Relaxed structures: P63/mmc VP(10-10) on Fm-3m Cu(111)

3 cells of VP(10-10) on 10 of Cu(111), with [1-21-3] along [2-31]; the film is strained by −0.7% and −4.7% in the plane and +2.5% along its normal. The learned potential PET-MAD placed the film on the substrate, for up to three pairs of terminations. DFT then relaxed up to 6 Å on each side of the interface, with the rest of the substrate held and the rest of the film rigid, and the same atoms of each slab alone.

The interface (60 Cu, 30 P and 30 V atoms), relaxed in r2SCAN+rVV10:
120
Lattice="-1.262 6.5574 0 -7.5718 -4.3716 0 0 0 38.4" pbc="T T F"
Cu -7.571 -1.462 6.806
Cu -5.047 -1.462 6.806
Cu -6.309 0.724 6.806
Cu -3.785 0.724 6.806
Cu -1.261 0.724 6.806
Cu -7.571 2.909 6.806
Cu -5.047 2.909 6.806
Cu -2.523 2.909 6.806
Cu -3.785 5.095 6.806
Cu -1.261 5.095 6.806
Cu -7.572 -2.92 8.834
Cu -6.31 -0.734 8.834
Cu -3.786 -0.734 8.834
Cu -7.572 1.452 8.834
Cu -5.048 1.452 8.834
Cu -2.524 1.452 8.834
Cu -6.31 3.638 8.834
Cu -3.786 3.638 8.834
Cu -1.262 3.638 8.834
Cu -2.524 5.823 8.834
Cu -7.567 -4.369 10.866
Cu -6.305 -2.184 10.866
Cu -3.781 -2.184 10.866
Cu -7.567 0.002 10.866
Cu -5.043 0.002 10.866
Cu -2.519 0.002 10.866
Cu -6.305 2.188 10.866
Cu -3.781 2.188 10.866
Cu -1.257 2.188 10.866
Cu -2.519 4.374 10.866
Cu -6.31 -3.622 12.909
Cu -5.044 -1.455 12.909
Cu -7.588 -1.441 12.897
Cu -6.294 0.743 12.891
Cu -3.783 0.735 12.925
Cu -1.271 0.741 12.915
Cu -5.054 2.927 12.943
Cu -2.55 2.919 12.936
Cu -3.789 5.095 12.921
Cu -1.26 5.106 12.894
Cu -7.579 -2.87 14.935
Cu -6.314 -0.736 14.901
Cu -7.543 1.461 14.9
Cu -1.309 3.626 14.947
Cu -2.511 5.808 14.921
Cu -5.066 -2.89 15.01
Cu -3.781 -0.737 14.962
Cu -5.039 1.474 14.977
Cu -2.529 1.463 14.997
Cu -3.823 3.638 15.063
Cu -7.501 -4.311 16.852
Cu -7.622 -0.088 16.868
Cu -5.137 -0.023 16.924
Cu -2.429 -0.034 16.952
Cu -6.285 2.253 17.049
Cu -6.319 -2.198 17.121
Cu -1.25 2.182 17.117
Cu -2.531 4.288 17.095
Cu -3.808 -2.186 17.184
Cu -3.755 2.15 17.177
P -3.809 0.054 18.712
P -6.751 0.778 18.697
P -2.114 5.862 18.7
V -5.673 -1.053 19.568
V -1.941 1.141 19.576
V -4.896 1.858 19.621
V -7.806 2.613 19.56
V -1.057 4.035 19.577
V -3.973 4.799 19.615
P -7.589 -2.144 20.481
P -2.973 2.955 20.499
P -5.895 3.699 20.495
P -2.327 -0.312 21.379
P -5.279 0.404 21.377
P -8.218 1.14 21.353
V -4.223 -1.414 22.329
V -7.176 -0.686 22.32
V -0.429 0.778 22.32
V -3.383 1.507 22.33
V -6.325 2.235 22.324
V -2.541 4.415 22.326
P -6.116 -2.503 23.289
P -1.489 2.594 23.29
P -4.433 3.326 23.293
P -3.802 0.046 24.159
P -6.747 0.775 24.159
P -2.12 5.875 24.159
V -5.696 -1.046 25.117
V -1.91 1.139 25.118
V -4.854 1.868 25.118
V -7.799 2.596 25.118
V -1.069 4.054 25.117
V -4.013 4.783 25.117
P -7.589 -2.14 26.075
P -2.962 2.96 26.075
P -5.906 3.689 26.075
P -2.33 -0.318 26.923
P -5.274 0.411 26.923
P -8.219 1.139 26.923
V -4.22 -1.394 27.876
V -7.165 -0.665 27.876
V -0.443 0.757 27.877
V -3.388 1.485 27.877
V -6.332 2.214 27.877
V -2.537 4.435 27.876
P -6.115 -2.505 28.771
P -1.488 2.596 28.771
P -4.433 3.324 28.771
P -3.802 0.046 29.774
P -6.746 0.775 29.774
P -2.119 5.875 29.774
V -5.715 -1.134 30.542
V -1.891 1.225 30.543
V -4.836 1.954 30.543
V -7.78 2.682 30.543
V -1.088 3.966 30.542
V -4.033 4.695 30.542
P -7.589 -2.14 31.686
P -2.962 2.96 31.686
P -5.907 3.688 31.686

The strained slab of P63/mmc VP(10-10) alone (30 P and 30 V atoms), relaxed in r2SCAN+rVV10:
60
Lattice="-1.262 6.5574 0 -7.5718 -4.3716 0 0 0 26.88" pbc="T T F"
P -3.797 0.049 6.851
P -6.742 0.778 6.851
P -2.115 5.878 6.851
V -5.678 -0.982 7.951
V -1.916 1.08 7.951
V -4.861 1.808 7.951
V -7.805 2.537 7.951
V -1.051 4.118 7.951
V -3.996 4.847 7.951
P -7.583 -2.137 8.761
P -2.956 2.963 8.761
P -5.901 3.692 8.761
P -2.325 -0.315 9.713
P -5.27 0.413 9.713
P -8.214 1.142 9.713
V -4.222 -1.42 10.65
V -7.166 -0.692 10.65
V -0.428 0.79 10.65
V -3.373 1.518 10.65
V -6.318 2.247 10.65
V -2.539 4.408 10.65
P -6.111 -2.501 11.61
P -1.484 2.599 11.61
P -4.428 3.328 11.61
P -3.797 0.049 12.482
P -6.742 0.777 12.482
P -2.114 5.878 12.482
V -5.691 -1.044 13.44
V -1.905 1.142 13.441
V -4.849 1.871 13.441
V -7.794 2.599 13.441
V -1.063 4.057 13.44
V -4.008 4.785 13.44
P -7.584 -2.137 14.398
P -2.956 2.963 14.398
P -5.901 3.692 14.398
P -2.324 -0.315 15.246
P -5.269 0.413 15.246
P -8.214 1.142 15.246
V -4.215 -1.391 16.199
V -7.159 -0.663 16.199
V -0.438 0.759 16.2
V -3.382 1.488 16.2
V -6.327 2.216 16.2
V -2.532 4.438 16.199
P -6.11 -2.502 17.094
P -1.483 2.598 17.094
P -4.427 3.327 17.094
P -3.796 0.049 18.097
P -6.741 0.778 18.097
P -2.114 5.878 18.097
V -5.71 -1.131 18.865
V -1.886 1.228 18.866
V -4.831 1.957 18.866
V -7.775 2.685 18.866
V -1.083 3.969 18.865
V -4.027 4.698 18.865
P -7.584 -2.138 20.009
P -2.957 2.963 20.009
P -5.901 3.691 20.009
